Relaxed structures from a DFT study of perovskite SrTiO3 with 1 Hf for Ti in 4 formula units; (001) film at -3% biaxial strain

They can include metastable forms, forms that only their symmetry keeps from distorting, and reference structures, such as a clean host or a free molecule. Many lattices were held, and may come from another functional. Learned potentials proposed many of the starting structures, and made any amorphous part.

A crystal, started in the perovskite structure (HfSr4Ti3O12), relaxed in PBEsol while clamped as a (001) film:
{"group": "P4", "cell": {"a": 5.407, "c": 8.136}, "sites": [["Hf", "1a", 0, 0, 0.7522], ["O", "1a", 0, 0, 0.012], ["O", "1a", 0, 0, 0.4984], ["O", "1b", 0.5, 0.5, 0.0128], ["O", "1b", 0.5, 0.5, 0.5064], ["O", "4d", 0.199, 0.682, 0.7569], ["O", "4d", 0.22, 0.28, 0.2564], ["Sr", "2c", 0, 0.5, 0.0083], ["Sr", "2c", 0, 0.5, 0.492], ["Ti", "1a", 0, 0, 0.252], ["Ti", "1b", 0.5, 0.5, 0.2392], ["Ti", "1b", 0.5, 0.5, 0.7356]]}
